Relaxed structures from a DFT study of gaseous GaMe(O2CH); name: (formato)(methyl)gallium

They can include metastable forms and fragments. An ion may have rearranged or come apart. Learned potentials proposed many of the starting structures.

The neutral form of GaMe(O2CH) (2 C, 1 Ga, 4 H and 2 O atoms, doublet), relaxed in ωB97X-D3(BJ):
9
pbc="F F F"
Ga 0.298 -0.248 -1.075
C 0.069 -1.654 0.31
H -0.221 -1.169 1.245
H 1.004 -2.197 0.454
H -0.707 -2.36 0.009
O 1.046 1.461 -0.175
C -0.118 1.945 -0.221
O -1.062 1.273 -0.721
H -0.31 2.95 0.175

The cation of GaMe(O2CH) (2 C, 1 Ga, 4 H and 2 O atoms, charge +1, singlet), relaxed in ωB97X-D3(BJ):
9
pbc="F F F"
Ga -0.003 -0.017 -0.003
C 0.076 -1.889 0.367
H -0.076 -2.037 1.438
H 1.06 -2.263 0.078
H -0.708 -2.396 -0.197
O 0.947 1.664 0.064
C -0.09 2.213 -0.433
O -1.075 1.441 -0.674
H -0.132 3.284 -0.64

The anion of GaMe(O2CH) (2 C, 1 Ga, 4 H and 2 O atoms, charge -1, singlet), relaxed in ωB97X-D3(BJ):
9
pbc="F F F"
Ga 0.407 -0.443 -1.443
C 0.063 -1.54 0.286
H -0.245 -0.913 1.13
H 0.979 -2.079 0.567
H -0.717 -2.292 0.103
O 1.059 1.414 -0.14
C -0.124 1.826 -0.155
O -1.084 1.231 -0.697
H -0.337 2.796 0.349
